Relaxed structures from a DFT study of interstitial H near the interface of amorphous HfO2 on amorphous InGaZnO4

They can include metastable forms and reference structures, such as a clean host or a free molecule. Learned potentials proposed many of the starting structures, and made any amorphous part.

A periodic cell (Ga20HHf40In20O160Zn20, charge -1), relaxed in r2SCAN:
261
Lattice="11 0 0 0 11 0 0 0 26.3517" pbc="T T T"
O 7.979 1.07 0.038
O 6.083 8.403 0.118
In 1.76 9.364 0.231
O 4.416 5.727 0.319
O 5.212 0.138 0.483
O 3.478 8.298 0.603
Ga 0.908 4.288 0.731
O 10.444 5.569 0.824
In 9.675 2.073 0.938
Zn 5.247 2.059 1.108
O 0.283 7.943 1.134
O 7.657 9.798 1.525
O 7.229 5.405 1.638
Zn 6.969 7.444 1.611
In 4.902 9.579 1.8
O 0.726 2.737 1.914
In 9.735 9.549 1.858
O 0.816 10.284 1.886
In 1.988 1.048 1.994
O 1.874 5.281 2.044
In 3.655 6.604 2.021
Zn 7.348 0.634 2.074
Ga 9.048 5.469 2.125
O 8.813 7.422 2.237
O 6.709 2.429 2.374
O 3.739 2.168 2.457
Ga 0.739 6.748 2.488
O 9.355 0.757 2.616
O 9.287 3.64 2.597
O 5.346 7.783 2.826
O 3.258 10.413 2.852
Zn 6.34 4.213 3.005
O 2.112 7.781 3.113
Zn 3.202 3.869 3.235
O 4.674 5.14 3.301
O 5.907 10.835 3.379
O 10.504 5.906 3.602
Ga 1.683 9.568 3.581
In 0.168 3.798 3.743
Zn 4.26 0.821 3.882
O 10.285 9.234 3.914
Zn 8.243 2.515 3.969
O 1.267 0.587 4.143
In 9.16 7.474 4.436
O 7.595 5.988 4.493
In 10.212 0.333 4.582
O 1.969 3.759 4.696
In 5.404 6.795 4.66
Ga 6.863 10.415 4.822
O 6.807 3.368 4.993
O 7.327 8.613 5.029
O 10.132 2.67 5.146
O 8.191 0.714 5.174
O 3.357 6.427 5.308
O 1.903 9.29 5.438
O 4.038 0.809 5.795
Ga 7.237 4.883 5.937
H 7.406 8.544 5.996
Zn 5.188 2.504 6.141
In 3.533 4.437 6.069
In 1.931 0.483 6.181
Ga 2.819 7.89 6.228
O 5.676 5.724 6.454
O 9.773 7.54 6.474
O 6.336 10.665 6.526
O 10.853 10.77 6.53
O 4.558 8.499 6.653
Ga 10.586 3.115 6.892
Zn 0.232 8.844 6.851
Ga 7.716 0.934 7.066
Ga 4.663 10.301 7.254
O 0.022 4.822 7.444
O 8.3 4.918 7.438
O 0.948 1.967 7.572
O 6.448 2.203 7.623
Ga 9.699 6.132 7.618
O 1.641 7.556 7.596
O 9.177 2.206 7.73
Zn 5.336 7.09 7.801
O 2.904 10.592 7.827
O 2.92 4.457 8.121
O 8.47 10.713 8.252
Zn 1.548 5.811 8.394
In 10.396 0.547 8.538
O 7.069 7.372 8.656
Zn 2.104 2.76 8.873
In 7.757 3.421 8.894
O 0.402 9.639 8.898
O 5.498 10.395 8.967
In 7.353 9.306 9.215
Zn 5.519 1.301 9.382
O 4.454 6.348 9.399
O 10.166 6.753 9.372
Ga 2.229 9.883 9.385
O 4.017 2.546 9.462
Ga 4.257 4.444 9.599
O 3.602 8.838 10.034
O 6.157 4.46 10.084
Ga 10.713 8.451 10.134
O 7.165 1.902 10.255
O 2.059 5.738 10.331
O 10.023 1.11 10.538
O 8.985 3.991 10.514
In 6.323 6.646 10.544
O 2.093 0.254 10.55
O 1.45 2.831 10.742
Ga 3.112 7.195 10.707
O 9.089 9.164 10.662
Ga 9.584 5.697 10.793
O 1.265 8.184 11.104
O 6.396 8.826 11.091
Ga 4.817 9.873 11.093
In 8.223 0.524 11.35
O 5.074 0.674 11.35
In 3.311 1.769 11.399
Zn 0.548 0.548 11.607
Ga 1.672 4.434 11.596
O 8.15 6.465 11.636
Zn 6.694 3.253 11.692
O 3.675 4.067 11.652
O 10.894 5.101 11.944
O 4.58 6.803 11.978
In 9.753 3.159 12.338
In 8.559 8.491 12.626
O -0.001 9.948 12.634
Ga 4.481 5.195 12.835
O 4.14 9.409 12.778
O 7.901 2.133 12.872
Ga 0.961 8.399 12.982
O 7.947 10.514 13.108
O 10.859 1.656 13.209
O 6.176 4.474 13.161
O 2.749 1.131 13.328
O 10.346 7.437 13.35
O 1.958 6.761 13.391
Zn 5.473 8.23 13.409
O 1.458 4.002 13.493
Zn 7.75 5.78 13.667
O 7.177 7.614 13.854
O 9.392 4.556 13.97
Hf 0.21 5.707 14.069
Zn 3.294 10.394 14.133
Zn 10.289 10.841 14.07
Hf 1.509 2.219 14.418
Hf 7.424 0.981 14.64
O 4.189 5.473 14.649
O 1.81 8.912 14.71
O 5.682 2.277 15.096
Hf 2.957 7.162 15.19
O 4.7 8.188 15.287
Hf 5.643 4.256 15.384
O 0.716 0.376 15.519
O 8.978 10.93 15.459
O 7.326 5.223 15.645
O 8.483 2.393 15.703
O 6.09 10.848 15.734
O 2.943 2.662 15.85
O 1.646 5.675 15.781
O 0.162 2.868 15.881
O 10.204 6.042 15.866
O 3.368 10.745 16.045
Hf 9.177 4.309 16.152
Hf 4.543 1.276 16.533
Hf 10.061 1.236 16.581
Hf 5.823 9.039 16.725
Hf 1.321 9.771 16.697
O 7.517 8.083 16.907
O 2.397 7.878 17.086
O 10.803 8.294 17.1
O 5.39 4.319 17.329
Hf 0.603 6.442 17.393
Hf 1.79 3.388 17.451
O 10.894 4.368 17.625
O 10.504 10.644 17.809
O 8.31 4.654 17.934
O 5.091 7.431 17.894
O 5.886 1.505 18.036
Hf 6.76 6.137 18.12
Hf 9.05 8.797 18.11
O 9.336 2.015 18.293
O 3.491 2.303 18.268
O 2.276 10.29 18.336
O 2.129 5.181 18.514
O 5.123 9.954 18.489
O 1.036 1.993 18.597
O 7.983 10.442 18.562
Hf 3.565 8.529 18.987
Hf 5.251 3.247 19.14
O 8.137 7.22 19.17
Hf 9.845 3.812 19.273
O 10.612 6.166 19.281
Hf 9.691 0.45 19.632
Hf 6.338 0.273 19.73
Hf 2.575 0.87 19.667
O 5.855 5.338 19.679
O 1.691 7.808 19.666
O 10.002 8.966 19.944
O 6.871 2.544 20.173
Hf 1.411 5.798 20.334
O 4.588 1.293 20.363
O 8.645 4.811 20.494
O 0.54 0.198 20.589
O 4.29 7.633 20.632
O 3.024 9.963 20.6
O 9.723 2.238 20.735
O 0.448 4.066 20.692
O 4.187 3.854 20.762
O 8.138 0.196 20.926
Hf 9.287 6.711 20.867
Hf 0.814 9.151 21.017
O 2.293 2.025 21.37
O 6.02 9.935 21.425
Hf 4.713 5.748 21.555
Hf 7.602 3.563 21.743
O 0.186 7.042 21.717
O 7.954 7.84 21.847
Hf 0.402 2.279 21.869
O 2.582 5.954 21.943
Hf 4.21 9.261 22.235
Hf 4.168 2.353 22.294
O 6.549 5.223 22.252
Hf 7.928 9.787 22.38
O 10.115 9.556 22.539
O 2.105 8.715 22.581
O 4.085 0.262 22.829
O 8.989 5.6 22.818
O 6.219 2.452 22.891
O 5.116 7.412 23.055
O 8.825 2.854 23.214
O 4.189 4.303 23.174
O 0.639 0.827 23.429
Hf 1.565 6.976 23.412
O 0.48 3.423 23.512
Hf 7.316 6.719 23.546
O 8.564 0.115 23.993
O 7.283 8.769 24.11
O 3.296 2.145 24.275
Hf 9.729 4.434 24.334
Hf 10.449 10.408 24.349
Hf 7.416 1.975 24.546
O 4.02 9.31 24.477
O 6.178 0.316 24.58
O 0.142 6.036 24.563
O 2.991 6.368 24.65
O 5.961 5.865 24.841
Hf 4.185 0.281 24.873
O 0.661 8.644 24.879
Hf 1.238 2.052 24.992
Hf 4.002 4.337 25.136
O 8.57 6.391 25.209
Hf 4.638 7.437 25.234
O 8.191 3.672 25.481
O 5.524 3.081 25.801
Hf 7.323 10.021 25.796
O 10.876 0.745 25.901
O 10.741 3.302 25.897
Hf 10.223 7.278 25.859
O 9.35 9.253 25.902
O 2.271 3.693 25.988
O 2.455 0.429 26.141
Zn 6.77 4.762 26.244

A periodic cell (Ga20HHf40In20O160Zn20, charge -1), relaxed in r2SCAN:
261
Lattice="11 0 0 0 11 0 0 0 26.3517" pbc="T T T"
O 7.954 1.072 0.026
O 6.075 8.411 0.065
In 1.758 9.341 0.233
O 4.397 5.718 0.322
O 5.214 0.121 0.453
O 3.471 8.278 0.607
Ga 0.897 4.298 0.726
O 10.418 5.549 0.807
In 9.64 2.092 0.92
Zn 5.256 2.049 1.047
O 0.278 7.933 1.13
Zn 6.947 7.402 1.503
O 7.657 9.8 1.493
O 7.217 5.379 1.6
In 4.914 9.568 1.783
In 9.73 9.568 1.823
O 0.712 2.755 1.917
O 0.795 10.278 1.871
In 1.958 1.054 1.952
O 1.848 5.313 2.035
Zn 7.318 0.598 2.103
Ga 9.03 5.455 2.111
In 3.659 6.584 2.063
O 8.793 7.412 2.115
O 3.714 2.189 2.323
O 6.677 2.405 2.37
Ga 0.725 6.776 2.515
O 9.319 0.793 2.623
O 9.273 3.637 2.594
O 5.358 7.75 2.739
O 3.261 10.441 2.791
Zn 6.307 4.199 2.946
O 2.094 7.812 3.13
Zn 3.173 3.846 3.152
O 4.67 5.097 3.308
O 5.909 10.792 3.386
O 10.46 5.954 3.607
Ga 1.735 9.609 3.572
In 0.144 3.82 3.744
Zn 4.315 0.876 3.765
Zn 8.229 2.45 3.913
O 10.197 9.218 3.914
O 1.224 0.549 4.104
In 8.983 7.534 4.301
O 7.663 5.86 4.407
In 10.184 0.307 4.577
In 5.613 6.942 4.649
O 1.972 3.848 4.655
Ga 6.829 10.244 4.857
O 6.846 3.255 5.033
O 7.2 8.477 4.986
O 10.138 2.636 5.137
O 8.171 0.584 5.191
O 3.528 6.54 5.184
O 2.006 9.345 5.443
O 3.876 1.198 5.563
In 3.629 4.529 5.911
Ga 7.268 4.808 5.883
In 1.977 0.588 6.125
Zn 5.223 2.494 6.123
Ga 2.902 7.898 6.175
O 5.758 5.723 6.396
O 6.105 10.871 6.418
O 10.916 10.761 6.519
O 9.633 7.598 6.591
O 4.589 8.47 6.784
Zn 0.403 8.908 6.84
Ga 10.563 3.091 6.884
H 8.847 8.115 6.852
Ga 7.652 0.918 7.028
O 10.99 4.829 7.394
O 8.274 4.888 7.442
O 1.609 7.472 7.431
Ga 4.754 10.186 7.436
O 0.935 1.978 7.587
O 6.421 2.201 7.683
O 9.144 2.179 7.721
Ga 9.653 6.063 7.722
Zn 5.557 7.069 7.752
O 3.02 10.715 7.796
O 2.939 4.448 7.963
O 8.468 10.598 8.087
Zn 1.568 5.763 8.313
In 10.368 0.504 8.479
O 7.249 7.346 8.689
Zn 2.081 2.763 8.914
In 7.748 3.416 8.915
O 0.502 9.614 8.895
O 5.627 10.409 9.06
O 4.523 6.446 9.309
In 7.466 9.289 9.302
Ga 2.305 10.008 9.347
Zn 5.48 1.372 9.414
Ga 4.197 4.564 9.445
O 10.259 6.714 9.382
O 3.984 2.665 9.547
O 3.608 8.897 10.023
O 6.102 4.491 10.09
Ga 10.824 8.428 10.148
O 7.139 1.95 10.292
O 2.325 5.571 10.27
O 2.108 0.355 10.503
O 10.011 1.017 10.464
O 9.005 4 10.538
In 6.343 6.628 10.556
Ga 3.149 7.21 10.664
O 9.186 9.092 10.659
O 1.393 2.856 10.777
Ga 9.605 5.71 10.822
O 1.333 8.025 11.127
O 6.428 8.797 11.117
Ga 4.862 9.886 11.102
O 5.053 0.697 11.348
In 8.229 0.618 11.386
In 3.313 1.824 11.475
Zn 0.556 0.59 11.576
Zn 6.675 3.312 11.715
Ga 1.699 4.427 11.666
O 8.168 6.466 11.655
O 10.951 5.184 11.944
O 4.577 6.777 11.948
O 3.562 3.949 12.014
In 9.784 3.221 12.4
In 8.578 8.481 12.621
O 0.11 9.943 12.597
O 4.168 9.411 12.773
O 7.894 2.174 12.893
Ga 4.468 5.218 12.896
Ga 1.003 8.369 13.002
O 7.979 10.518 13.079
O 10.797 1.615 13.185
O 6.19 4.525 13.183
O 2.676 1.079 13.335
O 1.987 6.722 13.439
O 10.364 7.467 13.389
Zn 5.487 8.24 13.431
O 1.28 3.954 13.565
Zn 7.755 5.806 13.72
O 7.192 7.638 13.87
O 9.382 4.59 13.989
Zn 10.261 10.789 14.012
Hf 0.217 5.719 14.121
Zn 3.285 10.37 14.135
Hf 1.455 2.16 14.452
Hf 7.399 0.987 14.639
O 4.232 5.509 14.72
O 1.829 8.893 14.725
O 5.652 2.274 15.082
Hf 2.977 7.156 15.241
O 4.701 8.22 15.295
Hf 5.669 4.253 15.399
O 8.954 10.909 15.421
O 0.674 0.353 15.505
O 8.43 2.383 15.716
O 7.339 5.235 15.691
O 6.074 10.846 15.726
O 1.648 5.669 15.819
O 2.893 2.643 15.851
O 0.092 2.836 15.904
O 10.198 6.033 15.906
O 3.34 10.754 16.044
Hf 9.193 4.285 16.186
Hf 4.523 1.276 16.53
Hf 10.012 1.198 16.572
Hf 5.839 9.038 16.742
Hf 1.315 9.77 16.702
O 7.525 8.065 16.906
O 2.403 7.879 17.112
O 10.809 8.286 17.106
O 5.385 4.296 17.333
Hf 0.606 6.44 17.43
Hf 1.782 3.383 17.47
O 10.9 4.359 17.644
O 10.504 10.633 17.801
O 5.098 7.418 17.886
O 5.872 1.491 18.027
O 8.317 4.623 17.954
Hf 6.767 6.121 18.116
Hf 9.049 8.778 18.113
O 9.332 1.995 18.293
O 3.484 2.296 18.262
O 2.266 10.29 18.338
O 2.133 5.171 18.535
O 5.117 9.941 18.491
O 7.974 10.425 18.541
O 1.033 2.003 18.635
Hf 3.561 8.521 18.991
Hf 5.244 3.235 19.143
O 8.142 7.2 19.171
Hf 9.85 3.782 19.288
O 10.607 6.16 19.295
Hf 9.697 0.426 19.633
Hf 6.335 0.268 19.727
Hf 2.573 0.864 19.674
O 5.859 5.319 19.675
O 1.682 7.796 19.666
O 9.996 8.988 19.941
O 6.867 2.527 20.163
O 4.583 1.288 20.359
Hf 1.407 5.788 20.355
O 8.65 4.787 20.505
O 0.547 0.186 20.593
O 4.285 7.617 20.627
O 3.024 9.949 20.595
O 9.73 2.211 20.737
O 0.441 4.059 20.708
O 4.179 3.849 20.762
O 8.132 0.187 20.908
Hf 9.28 6.687 20.884
Hf 0.811 9.143 21.019
O 2.292 2.018 21.373
O 6.013 9.931 21.418
Hf 4.703 5.74 21.558
Hf 7.577 3.558 21.736
O 0.178 7.039 21.722
O 7.942 7.834 21.832
Hf 0.401 2.264 21.873
O 2.575 5.957 21.955
Hf 4.205 9.252 22.234
Hf 4.158 2.348 22.298
O 6.541 5.222 22.251
Hf 7.928 9.78 22.368
O 10.111 9.553 22.535
O 2.097 8.713 22.58
O 4.071 0.252 22.821
O 8.982 5.615 22.822
O 6.203 2.444 22.874
O 5.108 7.41 23.053
O 8.801 2.865 23.205
O 4.178 4.299 23.172
O 0.635 0.82 23.43
Hf 1.545 6.982 23.426
O 0.468 3.416 23.508
Hf 7.301 6.726 23.544
O 8.56 0.116 23.983
O 7.294 8.773 24.09
O 3.29 2.139 24.274
Hf 9.727 4.427 24.33
Hf 10.441 10.401 24.35
Hf 7.397 1.975 24.539
O 3.998 9.297 24.471
O 6.165 0.313 24.551
O 0.12 6.035 24.567
O 2.971 6.351 24.647
O 5.939 5.86 24.831
Hf 4.17 0.267 24.862
O 0.651 8.63 24.878
Hf 1.229 2.046 24.995
Hf 3.993 4.335 25.136
O 8.538 6.387 25.213
Hf 4.611 7.426 25.24
O 8.211 3.65 25.494
O 5.543 3.074 25.752
Hf 7.314 10.033 25.775
O 10.854 0.746 25.902
O 10.743 3.297 25.889
Hf 10.195 7.268 25.873
O 9.345 9.254 25.888
O 2.264 3.688 25.989
O 2.433 0.412 26.118
Zn 6.779 4.755 26.202

A periodic cell (Ga20HHf40In20O160Zn20, charge +1), relaxed in HSE06:
261
Lattice="11 0 0 0 11 0 0 0 26.3517" pbc="T T T"
O 7.875 1.078 0.061
O 6.058 8.439 0.099
In 1.727 9.345 0.221
O 4.383 5.749 0.43
O 5.187 0.113 0.468
Ga 0.896 4.363 0.706
O 3.437 8.307 0.662
In 9.544 2.176 0.864
O 10.418 5.639 0.882
Zn 5.247 2.042 0.989
O 0.207 8.005 1.113
O 7.671 9.798 1.513
O 7.213 5.459 1.65
Zn 6.994 7.533 1.573
In 4.844 9.592 1.804
In 9.717 9.575 1.842
O 0.759 10.326 1.843
In 1.905 1.065 1.895
O 0.811 2.882 1.99
O 1.863 5.402 1.972
Zn 7.286 0.618 2.056
O 3.668 2.172 2.193
Ga 9.023 5.536 2.208
In 3.64 6.64 2.18
O 8.795 7.467 2.31
O 6.6 2.444 2.408
Ga 0.658 6.793 2.449
O 9.261 0.914 2.637
O 9.249 3.695 2.615
Zn 6.171 4.265 2.786
O 5.364 7.77 2.765
O 3.218 10.47 2.826
Zn 2.948 3.802 2.871
O 1.987 7.851 3.12
O 5.87 10.863 3.38
O 4.52 4.904 3.452
Ga 1.632 9.648 3.542
O 10.481 5.95 3.628
Zn 4.263 0.966 3.696
Zn 8.143 2.51 3.826
In 0.119 3.873 3.768
O 10.302 9.326 3.907
O 1.231 0.636 4.086
O 7.685 6.005 4.541
In 9.121 7.629 4.489
In 10.197 0.404 4.558
O 2.007 4.023 4.577
In 5.811 7.19 4.714
Ga 6.853 10.39 4.828
O 3.701 6.839 4.93
O 7.286 8.658 4.991
O 6.868 3.268 5.148
O 8.188 0.671 5.223
O 10.227 2.656 5.167
O 3.767 1.729 5.397
O 2.033 9.455 5.412
In 3.655 4.832 5.511
Ga 7.288 4.859 5.916
In 2.032 0.641 6.06
Zn 5.456 2.182 6.075
Ga 2.966 8.03 6.059
O 5.983 0.105 6.308
O 5.655 5.653 6.301
O 9.933 7.522 6.44
O 10.953 10.779 6.476
O 4.7 8.507 6.7
Zn 0.384 8.835 6.72
Ga 10.677 3.015 6.905
Ga 7.745 0.996 7.056
O 1.811 7.413 7.335
O 0.146 4.725 7.378
Ga 4.862 10.179 7.434
O 8.297 5.096 7.496
Ga 9.929 6.077 7.513
O 1.022 1.913 7.592
O 3.374 4.559 7.556
O 6.482 2.237 7.739
O 9.196 2.21 7.742
Zn 5.271 6.949 7.696
O 3.128 10.743 7.69
O 8.451 10.601 8.044
Zn 1.808 5.612 8.077
H 7.64 6.662 8.194
In 10.391 0.383 8.412
O 7.056 7.325 8.603
O 0.59 9.525 8.805
In 7.816 3.453 8.937
O 5.738 10.401 9.006
Zn 2.025 2.248 9.166
Ga 2.363 10.006 9.229
Ga 4.214 4.521 9.278
O 4.505 6.443 9.33
O 10.242 6.664 9.289
In 7.542 9.271 9.285
Zn 5.507 1.387 9.448
O 3.929 2.684 9.554
O 6.113 4.503 9.985
Ga 10.889 8.322 10.031
O 3.591 8.896 10.008
O 2.382 5.393 10.093
O 2.13 0.46 10.273
O 7.165 1.976 10.313
O 10.08 0.883 10.368
O 9.028 3.951 10.598
Ga 3.103 7.136 10.58
O 9.248 8.99 10.55
In 6.257 6.576 10.653
Ga 9.627 5.679 10.755
O 1.34 2.749 10.935
O 6.425 8.722 10.992
O 1.352 7.89 11.071
Ga 4.874 9.82 11.098
O 5.003 0.645 11.264
In 8.346 0.717 11.399
Zn 0.627 0.599 11.549
O 8.17 6.455 11.536
In 3.364 1.835 11.568
Ga 1.683 4.401 11.619
Zn 6.765 3.36 11.719
O 10.993 5.225 11.889
O 4.477 6.731 11.904
O 3.463 3.913 12.145
In 9.876 3.262 12.485
In 8.619 8.454 12.529
O 0.219 9.926 12.54
O 4.254 9.427 12.798
O 7.934 2.19 12.91
Ga 4.411 5.219 12.919
Ga 1.024 8.323 12.962
O 8.021 10.491 12.976
O 6.158 4.56 13.126
O 10.762 1.556 13.164
O 2.612 1.014 13.307
O 1.993 6.701 13.444
O 10.368 7.478 13.358
O 1.127 3.907 13.578
Zn 5.543 8.318 13.559
Zn 7.748 5.798 13.735
O 7.232 7.629 13.769
O 9.375 4.625 13.981
Zn 10.294 10.729 13.969
Hf 0.22 5.728 14.133
Zn 3.259 10.332 14.148
Hf 1.416 2.117 14.47
Hf 7.404 0.978 14.63
O 4.242 5.521 14.737
O 1.837 8.869 14.718
O 5.639 2.27 15.076
Hf 2.976 7.159 15.266
O 4.714 8.219 15.349
Hf 5.659 4.245 15.419
O 8.952 10.897 15.362
O 0.65 0.322 15.498
O 8.412 2.362 15.723
O 7.339 5.196 15.661
O 6.074 10.835 15.718
O 2.857 2.623 15.838
O 1.636 5.683 15.814
O 0.071 2.794 15.921
O 10.192 6.013 15.909
O 3.324 10.753 16.051
Hf 9.179 4.273 16.201
Hf 4.513 1.266 16.53
Hf 9.981 1.164 16.568
Hf 1.305 9.748 16.719
Hf 5.847 9.049 16.805
O 7.516 8.047 16.934
O 2.395 7.873 17.125
O 10.803 8.265 17.127
O 5.384 4.298 17.344
Hf 0.589 6.415 17.441
Hf 1.758 3.357 17.483
O 10.878 4.342 17.648
O 10.481 10.612 17.798
O 5.1 7.425 17.929
O 5.845 1.48 18.034
O 8.306 4.63 17.96
Hf 9.044 8.759 18.138
Hf 6.75 6.12 18.175
O 9.334 1.981 18.296
O 3.469 2.29 18.25
O 2.248 10.271 18.351
O 2.097 5.157 18.541
O 5.093 9.941 18.52
O 7.953 10.404 18.543
O 1.032 1.991 18.66
Hf 3.542 8.513 19.021
Hf 5.213 3.218 19.155
O 8.13 7.197 19.21
Hf 9.831 3.772 19.305
O 10.589 6.144 19.318
Hf 9.682 0.409 19.64
Hf 6.315 0.266 19.745
Hf 2.559 0.85 19.682
O 5.845 5.294 19.71
O 1.669 7.78 19.683
O 9.991 9.006 19.957
O 6.835 2.507 20.166
O 4.556 1.287 20.363
Hf 1.379 5.778 20.367
O 8.643 4.773 20.542
O 0.533 0.184 20.61
O 2.998 9.932 20.609
O 9.713 2.193 20.747
O 0.421 4.044 20.716
O 4.262 7.607 20.662
O 4.172 3.84 20.792
O 8.112 0.176 20.907
Hf 9.262 6.681 20.92
Hf 0.804 9.136 21.033
O 2.278 2.012 21.377
O 5.993 9.937 21.436
Hf 4.671 5.73 21.596
Hf 7.51 3.563 21.733
O 0.167 7.043 21.738
Hf 0.389 2.241 21.862
O 7.923 7.842 21.858
O 2.546 5.937 21.978
Hf 4.191 9.236 22.248
Hf 4.124 2.343 22.317
O 6.515 5.231 22.285
Hf 7.906 9.792 22.383
O 2.086 8.697 22.594
O 10.076 9.575 22.565
O 4.04 0.237 22.835
O 6.157 2.437 22.88
O 8.961 5.663 22.859
O 5.097 7.408 23.088
O 8.697 2.925 23.24
O 4.155 4.3 23.209
O 0.614 0.833 23.449
Hf 1.543 6.973 23.439
O 0.398 3.401 23.515
Hf 7.255 6.749 23.553
O 8.514 0.137 24.009
O 7.266 8.783 24.107
O 3.262 2.124 24.29
Hf 9.704 4.43 24.327
Hf 10.402 10.437 24.362
O 3.965 9.283 24.497
O 6.123 0.326 24.571
Hf 7.312 2.007 24.567
O 0.102 6.04 24.583
O 2.965 6.361 24.692
Hf 4.127 0.254 24.86
O 5.896 5.867 24.879
O 0.622 8.652 24.883
Hf 1.208 2.084 24.993
Hf 4.015 4.381 25.171
O 8.5 6.364 25.258
Hf 4.586 7.446 25.308
O 8.264 3.605 25.6
O 5.578 3.1 25.735
Hf 10.168 7.295 25.848
Hf 7.285 10.044 25.776
O 10.794 0.833 25.91
O 10.757 3.367 25.929
O 9.313 9.267 25.884
O 2.272 3.712 25.993
O 2.381 0.398 26.11
Zn 6.897 4.857 26.196
